Relaxed structures: P63/mcm Ti5Si3(10-10) on Cmc21 Si2N2O(110)

2 cells of Ti5Si3(10-10) on 3 of Si2N2O(110), with [0001] along [1-10]; the film is strained by +2.2% and −2.2% in the plane and +0.5% along its normal. The learned potential PET-MAD placed the film on the substrate, for up to three pairs of terminations. DFT then relaxed up to 6 Å on each side of the interface, with the rest of the substrate held and the rest of the film rigid, and the same atoms of each slab alone.

The strained slab of P63/mcm Ti5Si3(10-10) alone (24 Si and 40 Ti atoms), relaxed in r2SCAN+rVV10:
64
Lattice="0 5.2174 0 -14.5465 0 0 0 0 25.6" pbc="T T F"
Ti -10.3 2.076 7.223
Ti -3.026 2.076 7.223
Ti -12.375 4.686 7.223
Ti -5.102 4.686 7.223
Ti -7.701 0.772 7.697
Ti -0.427 0.772 7.697
Ti -7.701 3.381 7.696
Ti -0.428 3.381 7.696
Si -12.745 2.078 7.752
Si -5.471 2.078 7.752
Si -9.93 4.684 7.752
Si -2.657 4.684 7.752
Si -9.097 2.077 9.448
Si -1.824 2.077 9.448
Si -13.578 4.684 9.448
Si -6.305 4.684 9.448
Ti -11.338 0.772 9.689
Ti -4.064 0.772 9.689
Ti -11.338 3.381 9.691
Ti -4.064 3.381 9.691
Ti -14.008 2.076 10.241
Ti -6.735 2.076 10.241
Ti -8.667 4.686 10.241
Ti -1.393 4.686 10.241
Si -12.102 2.074 11.883
Ti -9.487 2.078 11.92
Si -4.829 2.074 11.883
Ti -2.214 2.078 11.92
Ti -13.188 4.684 11.92
Si -10.573 4.687 11.883
Ti -5.914 4.684 11.92
Si -3.3 4.687 11.883
Ti -14.048 2.071 13.534
Ti -6.775 2.071 13.534
Ti -8.627 4.69 13.533
Ti -1.353 4.69 13.533
Ti -11.337 0.772 14.03
Ti -4.064 0.772 14.03
Ti -11.338 3.381 14.028
Ti -4.065 3.381 14.028
Si -9.125 2.079 14.437
Si -1.852 2.079 14.437
Si -13.548 4.684 14.435
Si -6.275 4.684 14.435
Si -12.745 2.076 15.81
Si -5.472 2.076 15.81
Si -9.927 4.683 15.81
Si -2.653 4.683 15.81
Ti -7.7 0.77 16.216
Ti -0.427 0.77 16.216
Ti -7.699 3.38 16.216
Ti -0.426 3.38 16.216
Ti -10.403 2.075 16.766
Ti -3.13 2.075 16.766
Ti -12.271 4.684 16.764
Ti -4.998 4.684 16.764
Ti -13.162 2.076 18.248
Ti -5.889 2.076 18.248
Ti -9.508 4.687 18.247
Ti -2.234 4.687 18.247
Si -8.476 2.08 18.369
Si -1.203 2.08 18.369
Si -14.196 4.683 18.37
Si -6.922 4.683 18.37

The interface (48 N, 24 O, 72 Si and 40 Ti atoms), relaxed in r2SCAN+rVV10:
184
Lattice="0 5.2174 0 -14.5465 0 0 0 0 43.2" pbc="T T F"
N -13.819 2.259 6.608
N -8.97 2.259 6.608
N -4.121 2.259 6.608
Si -12.316 2.621 7.025
Si -7.467 2.621 7.025
Si -2.618 2.621 7.025
O -11.732 4.103 7.135
O -6.883 4.103 7.135
O -2.034 4.103 7.135
N -11.366 1.462 7.767
N -6.517 1.462 7.767
N -1.668 1.462 7.767
Si -14.519 1.683 8.008
Si -9.67 1.683 8.008
Si -4.821 1.683 8.008
Si -12.12 0.007 8.287
Si -7.272 0.007 8.287
Si -2.423 0.007 8.287
N -13.802 0.19 8.576
N -8.953 0.19 8.576
N -4.104 0.19 8.576
O -14.326 2.77 9.243
O -9.477 2.77 9.243
O -4.628 2.77 9.243
Si -9.701 4.314 9.693
Si -4.852 4.314 9.693
Si -0.003 4.314 9.693
N -11.379 4.71 9.752
N -6.53 4.71 9.752
N -1.681 4.71 9.752
N -13.799 4.506 11.232
N -8.95 4.506 11.232
N -4.102 4.506 11.232
Si -12.126 4.879 11.295
Si -7.277 4.879 11.295
Si -2.429 4.879 11.295
O -11.867 1.174 11.826
O -7.019 1.174 11.826
O -2.17 1.174 11.826
N -11.373 3.775 12.386
N -6.524 3.775 12.386
N -1.675 3.775 12.386
Si -9.699 4.005 12.703
Si -4.85 4.005 12.703
Si -0.001 4.005 12.703
Si -12.123 2.328 12.94
Si -7.274 2.328 12.94
Si -2.425 2.328 12.94
N -13.797 2.558 13.256
N -8.948 2.558 13.256
N -4.1 2.558 13.256
O -14.292 5.16 13.817
O -9.443 5.16 13.817
O -4.594 5.16 13.817
Si -9.699 1.455 14.352
Si -4.85 1.455 14.352
Si -0.001 1.455 14.352
N -11.373 1.84 14.417
N -6.524 1.84 14.417
N -1.675 1.84 14.417
N -13.797 1.605 15.894
N -8.948 1.605 15.894
N -4.1 1.605 15.894
Si -12.123 1.991 15.959
Si -7.274 1.991 15.959
Si -2.425 1.991 15.959
O -11.867 3.503 16.494
O -7.019 3.503 16.494
O -2.17 3.503 16.494
N -11.373 0.887 17.055
N -6.524 0.887 17.055
N -1.675 0.887 17.055
Si -9.699 1.118 17.371
Si -4.85 1.118 17.371
Si -0.001 1.118 17.371
Si -12.123 4.658 17.609
Si -7.274 4.658 17.609
Si -2.425 4.658 17.609
N -13.797 4.888 17.925
N -8.948 4.888 17.925
N -4.1 4.888 17.925
O -14.292 2.272 18.485
O -9.443 2.272 18.485
O -4.594 2.272 18.485
Si -9.686 3.789 19.032
Si -4.847 3.785 19.034
Si -0.007 3.782 18.99
N -11.356 4.179 19.074
N -6.523 4.182 19.103
N -1.681 4.163 19.085
N -13.778 3.92 20.49
N -8.937 4.001 20.596
N -4.093 3.957 20.583
Si -12.124 4.34 20.601
Si -2.415 4.325 20.635
Si -7.247 4.388 20.659
O -11.862 0.63 21.137
O -2.125 0.611 21.175
O -7.017 0.701 21.155
N -11.377 3.227 21.683
N -1.663 3.222 21.739
N -6.486 3.315 21.797
Si -14.524 3.431 21.946
Si -9.724 3.477 22.041
Si -4.786 3.474 22.099
Si -12.153 1.789 22.246
Si -7.222 1.828 22.322
Si -2.374 1.754 22.3
N -13.831 1.996 22.513
N -8.943 2.029 22.567
N -4.027 2.014 22.616
O -14.143 4.647 22.925
O -4.346 4.601 23.246
O -9.631 4.599 23.294
Si -14.472 0.833 23.68
Si -9.808 1.018 23.687
N -6.382 1.353 23.728
Si -4.715 0.922 23.792
N -1.642 1.169 23.787
N -11.47 1.396 23.769
Si -1.623 2.158 25.346
Ti -2.527 4.659 25.328
Ti -12.723 1.532 25.385
Ti -6.363 1.782 25.618
Si -14.477 4.173 25.553
Ti -9.907 4.156 25.638
Si -7.352 4.298 25.649
Si -8.907 1.487 25.742
Ti -3.534 1.713 27.003
Ti -12.565 4.291 27.19
Ti -5.426 4.257 27.196
Ti -10.768 1.678 27.355
Ti -0.819 0.427 27.502
Ti -8.088 2.946 27.748
Ti -0.773 3.03 27.711
Ti -8.048 0.328 27.791
Si -3.023 4.338 27.913
Si -13.14 1.643 28.029
Si -5.824 1.696 28.093
Si -10.274 4.275 28.148
Si -2.203 1.652 29.408
Si -9.461 1.676 29.547
Si -6.622 4.247 29.521
Si -13.93 4.38 29.458
Ti -4.418 0.374 29.845
Ti -4.37 3.001 29.831
Ti -11.697 0.388 29.887
Ti -11.734 2.985 29.875
Ti -1.746 4.286 30.31
Ti -14.411 1.733 30.354
Ti -7.114 1.658 30.401
Ti -8.966 4.275 30.429
Si -12.456 1.69 32.013
Ti -9.818 1.673 32.013
Si -5.182 1.69 32.013
Ti -2.545 1.673 32.013
Ti -13.56 4.309 32.013
Si -10.924 4.298 32.012
Ti -6.287 4.309 32.013
Si -3.651 4.298 32.012
Ti -14.388 1.69 33.617
Ti -7.115 1.69 33.617
Ti -8.992 4.294 33.616
Ti -1.719 4.294 33.616
Ti -11.69 0.383 34.187
Ti -4.417 0.383 34.187
Ti -11.691 2.992 34.191
Ti -4.418 2.992 34.191
Si -9.45 1.687 34.494
Si -2.177 1.687 34.494
Si -13.931 4.302 34.493
Si -6.657 4.302 34.493
Si -13.1 1.686 36.049
Si -5.827 1.686 36.049
Si -10.277 4.299 36.045
Si -3.004 4.299 36.045
Ti -8.053 0.385 36.263
Ti -0.779 0.385 36.263
Ti -8.053 2.992 36.259
Ti -0.779 2.992 36.259
Ti -10.676 1.69 36.698
Ti -3.403 1.69 36.698
Ti -12.702 4.296 36.695
Ti -5.429 4.296 36.695

The strained slab of P63/mcm Ti5Si3(10-10) alone (24 Si and 40 Ti atoms), relaxed in r2SCAN+rVV10:
64
Lattice="0 5.2174 0 -14.5465 0 0 0 0 25.6" pbc="T T F"
Si -8.727 1.734 7.188
Si -1.451 1.853 7.188
Si -14.486 4.324 7.188
Si -7.213 4.444 7.188
Ti -13.418 1.748 7.322
Ti -6.147 1.814 7.32
Ti -9.794 4.365 7.321
Ti -2.519 4.43 7.321
Ti -10.667 1.77 8.823
Ti -3.393 1.8 8.822
Ti -12.544 4.376 8.822
Ti -5.272 4.406 8.822
Ti -0.696 0.48 9.326
Ti -7.968 3.089 9.333
Ti -7.969 0.48 9.369
Ti -0.695 3.089 9.377
Si -13.012 1.768 9.765
Si -5.738 1.796 9.764
Si -10.2 4.38 9.765
Si -2.926 4.408 9.764
Si -9.385 1.797 11.149
Si -2.112 1.768 11.149
Si -13.826 4.412 11.149
Si -6.553 4.382 11.149
Ti -11.599 0.48 11.548
Ti -4.339 0.482 11.548
Ti -11.613 3.088 11.547
Ti -4.326 3.09 11.546
Ti -14.313 1.792 12.059
Ti -7.04 1.782 12.058
Ti -8.898 4.396 12.059
Ti -1.625 4.387 12.058
Si -12.371 1.786 13.687
Ti -9.734 1.77 13.687
Si -5.098 1.786 13.687
Ti -2.461 1.77 13.687
Ti -13.476 4.406 13.688
Si -10.84 4.395 13.687
Ti -6.203 4.406 13.688
Si -3.567 4.395 13.687
Ti -14.304 1.787 15.291
Ti -7.03 1.787 15.291
Ti -8.908 4.39 15.29
Ti -1.635 4.39 15.29
Ti -11.606 0.48 15.861
Ti -4.332 0.48 15.861
Ti -11.607 3.089 15.865
Ti -4.334 3.089 15.865
Si -9.366 1.784 16.168
Si -2.093 1.784 16.168
Si -13.846 4.399 16.167
Si -6.573 4.399 16.167
Si -13.016 1.783 17.723
Si -5.742 1.783 17.723
Si -10.193 4.396 17.719
Si -2.92 4.396 17.719
Ti -7.968 0.481 17.938
Ti -0.695 0.481 17.938
Ti -7.968 3.089 17.933
Ti -0.695 3.089 17.933
Ti -10.592 1.787 18.372
Ti -3.318 1.787 18.372
Ti -12.617 4.393 18.37
Ti -5.344 4.393 18.37

The interface (48 N, 24 O, 72 Si and 40 Ti atoms), relaxed in r2SCAN+rVV10:
184
Lattice="0 5.2174 0 -14.5465 0 0 0 0 44.8" pbc="T T F"
N -13.819 2.259 7.228
N -8.97 2.259 7.228
N -4.121 2.259 7.228
Si -12.316 2.621 7.645
Si -7.467 2.621 7.645
Si -2.618 2.621 7.645
O -11.732 4.103 7.755
O -6.883 4.103 7.755
O -2.034 4.103 7.755
N -11.366 1.462 8.387
N -6.517 1.462 8.387
N -1.668 1.462 8.387
Si -14.519 1.683 8.628
Si -9.67 1.683 8.628
Si -4.821 1.683 8.628
Si -12.12 0.007 8.908
Si -7.272 0.007 8.908
Si -2.423 0.007 8.908
N -13.802 0.19 9.196
N -8.953 0.19 9.196
N -4.104 0.19 9.196
O -14.326 2.77 9.863
O -9.477 2.77 9.863
O -4.628 2.77 9.863
Si -9.701 4.314 10.313
Si -4.852 4.314 10.313
Si -0.003 4.314 10.313
N -11.379 4.71 10.372
N -6.53 4.71 10.372
N -1.681 4.71 10.372
N -13.799 4.506 11.852
N -8.95 4.506 11.852
N -4.102 4.506 11.852
Si -12.126 4.879 11.916
Si -7.277 4.879 11.916
Si -2.429 4.879 11.916
O -11.867 1.174 12.446
O -7.019 1.174 12.446
O -2.17 1.174 12.446
N -11.373 3.775 13.007
N -6.524 3.775 13.007
N -1.675 3.775 13.007
Si -9.699 4.005 13.323
Si -4.85 4.005 13.323
Si -0.001 4.005 13.323
Si -12.123 2.328 13.56
Si -7.274 2.328 13.56
Si -2.425 2.328 13.56
N -13.797 2.558 13.877
N -8.948 2.558 13.877
N -4.1 2.558 13.877
O -14.292 5.16 14.437
O -9.443 5.16 14.437
O -4.594 5.16 14.437
Si -9.699 1.455 14.972
Si -4.85 1.455 14.972
Si -0.001 1.455 14.972
N -11.373 1.84 15.037
N -6.524 1.84 15.037
N -1.675 1.84 15.037
N -13.797 1.605 16.514
N -8.948 1.605 16.514
N -4.1 1.605 16.514
Si -12.123 1.991 16.579
Si -7.274 1.991 16.579
Si -2.425 1.991 16.579
O -11.867 3.503 17.114
O -7.019 3.503 17.114
O -2.17 3.503 17.114
N -11.373 0.887 17.675
N -6.524 0.887 17.675
N -1.675 0.887 17.675
Si -9.699 1.118 17.991
Si -4.85 1.118 17.991
Si -0.001 1.118 17.991
Si -12.123 4.658 18.229
Si -7.274 4.658 18.229
Si -2.425 4.658 18.229
N -13.797 4.888 18.545
N -8.948 4.888 18.545
N -4.1 4.888 18.545
O -14.292 2.272 19.105
O -9.443 2.272 19.105
O -4.594 2.272 19.105
Si -14.542 3.781 19.631
Si -9.703 3.781 19.64
Si -4.859 3.788 19.635
N -1.673 4.139 19.689
N -11.378 4.162 19.717
N -6.529 4.184 19.71
N -13.788 3.933 21.172
N -8.962 3.923 21.18
N -4.102 3.97 21.176
Si -2.42 4.338 21.218
Si -7.305 4.375 21.241
Si -12.109 4.303 21.277
O -2.178 0.673 21.621
O -7.115 0.697 21.729
O -11.815 0.584 21.835
N -1.67 3.247 22.345
N -6.543 3.282 22.344
N -11.383 3.21 22.42
Si -14.524 3.389 22.624
Si -4.864 3.452 22.626
Si -9.701 3.51 22.692
Si -2.431 1.762 22.803
Si -7.331 1.834 22.881
Si -12.085 1.716 22.974
N -13.801 1.919 23.145
N -4.107 1.985 23.094
N -8.962 2.097 23.314
O -9.382 4.758 23.678
O -14.165 4.499 23.774
O -4.567 4.549 23.825
Si -0.056 0.8 24.18
Si -4.801 0.911 24.249
N -1.725 1.112 24.204
N -6.474 1.321 24.276
Si -9.652 0.969 24.495
N -11.398 1.244 24.5
Si -6.858 0.909 25.95
Ti -1.95 1.074 26.145
Si -9.509 3.686 26.246
Si -2.298 3.657 26.202
Ti -11.638 2.326 26.299
Ti -11.716 5.059 26.274
Si -14.006 1.159 26.368
Ti -4.514 2.291 26.524
Ti -4.518 4.932 26.564
Ti -9.017 1.061 27.078
Ti -14.511 3.724 27.132
Ti -7.194 3.66 27.208
Si -10.983 1.033 28.599
Ti -6.274 1.041 28.581
Si -3.564 1.05 28.59
Si -12.441 3.683 28.566
Ti -13.57 1.035 28.74
Si -5.178 3.626 28.661
Ti -9.837 3.663 28.728
Ti -2.543 3.65 28.708
Ti -8.967 1.046 30.251
Ti -1.664 1.041 30.288
Ti -14.351 3.65 30.292
Ti -7.093 3.642 30.318
Ti -4.37 2.342 30.784
Ti -11.659 2.354 30.771
Ti -11.659 4.954 30.781
Ti -4.372 4.951 30.767
Si -13.87 1.041 31.194
Si -6.596 1.041 31.194
Si -9.436 3.651 31.196
Si -2.163 3.651 31.196
Si -10.233 1.039 32.589
Si -2.96 1.039 32.589
Si -13.073 3.65 32.588
Si -5.8 3.65 32.588
Ti -8.015 2.345 32.979
Ti -0.742 2.345 32.979
Ti -8.017 4.953 32.983
Ti -0.743 4.953 32.983
Ti -12.576 1.038 33.487
Ti -5.303 1.038 33.487
Ti -10.732 3.645 33.487
Ti -3.458 3.645 33.487
Si -14.503 1.046 35.123
Ti -9.919 1.038 35.091
Si -7.23 1.046 35.123
Ti -2.646 1.038 35.091
Si -8.803 3.648 35.122
Si -1.53 3.648 35.122
Ti -13.387 3.651 35.09
Ti -6.114 3.651 35.09
Ti -12.598 1.05 36.802
Ti -5.325 1.05 36.802
Ti -10.711 3.661 36.8
Ti -3.438 3.661 36.8
Ti -8.011 2.351 37.242
Ti -0.738 2.351 37.242
Ti -8.018 4.959 37.235
Ti -0.745 4.959 37.235
Si -10.2 1.055 37.647
Si -2.927 1.055 37.647
Si -13.104 3.663 37.645
Si -5.83 3.663 37.645

The strained slab of P63/mcm Ti5Si3(10-10) alone (24 Si and 40 Ti atoms), relaxed in r2SCAN+rVV10:
64
Lattice="0 5.2174 0 -14.5465 0 0 0 0 25.6" pbc="T T F"
Si -13.884 1.015 7.021
Si -6.611 1.018 7.021
Si -9.48 3.627 7.023
Si -2.207 3.623 7.023
Ti -11.681 2.318 7.432
Ti -4.407 2.318 7.436
Ti -11.684 4.928 7.436
Ti -4.411 4.928 7.433
Ti -8.986 1.016 7.888
Ti -1.712 1.015 7.888
Ti -14.378 3.624 7.886
Ti -7.104 3.624 7.886
Ti -13.557 1.012 9.583
Si -10.892 1.016 9.551
Ti -6.284 1.013 9.583
Si -3.619 1.011 9.551
Si -12.472 3.619 9.55
Ti -9.807 3.623 9.584
Si -5.199 3.624 9.55
Ti -2.534 3.62 9.584
Ti -8.975 1.013 11.208
Ti -1.701 1.013 11.208
Ti -14.391 3.621 11.208
Ti -7.117 3.621 11.208
Ti -11.682 2.317 11.699
Ti -4.409 2.317 11.697
Ti -11.682 4.926 11.696
Ti -4.409 4.926 11.698
Si -13.899 1.013 12.103
Si -6.626 1.013 12.103
Si -9.466 3.623 12.105
Si -2.192 3.623 12.105
Si -10.263 1.011 13.498
Si -2.989 1.011 13.498
Si -13.103 3.622 13.497
Si -5.83 3.622 13.497
Ti -8.045 2.317 13.888
Ti -0.772 2.317 13.888
Ti -8.046 4.925 13.892
Ti -0.773 4.925 13.892
Ti -12.606 1.01 14.396
Ti -5.332 1.01 14.396
Ti -10.761 3.616 14.396
Ti -3.488 3.616 14.396
Si -14.533 1.018 16.032
Ti -9.949 1.01 16
Si -7.26 1.018 16.032
Ti -2.676 1.01 16
Ti -13.417 3.622 15.999
Si -8.833 3.62 16.031
Ti -6.144 3.622 15.999
Si -1.56 3.62 16.031
Ti -12.628 1.022 17.711
Ti -5.355 1.022 17.711
Ti -10.741 3.633 17.709
Ti -3.467 3.633 17.709
Ti -8.048 4.931 18.144
Ti -0.774 4.931 18.144
Ti -8.041 2.323 18.151
Ti -0.768 2.323 18.151
Si -10.23 1.027 18.556
Si -2.956 1.027 18.556
Si -13.133 3.635 18.554
Si -5.86 3.635 18.554
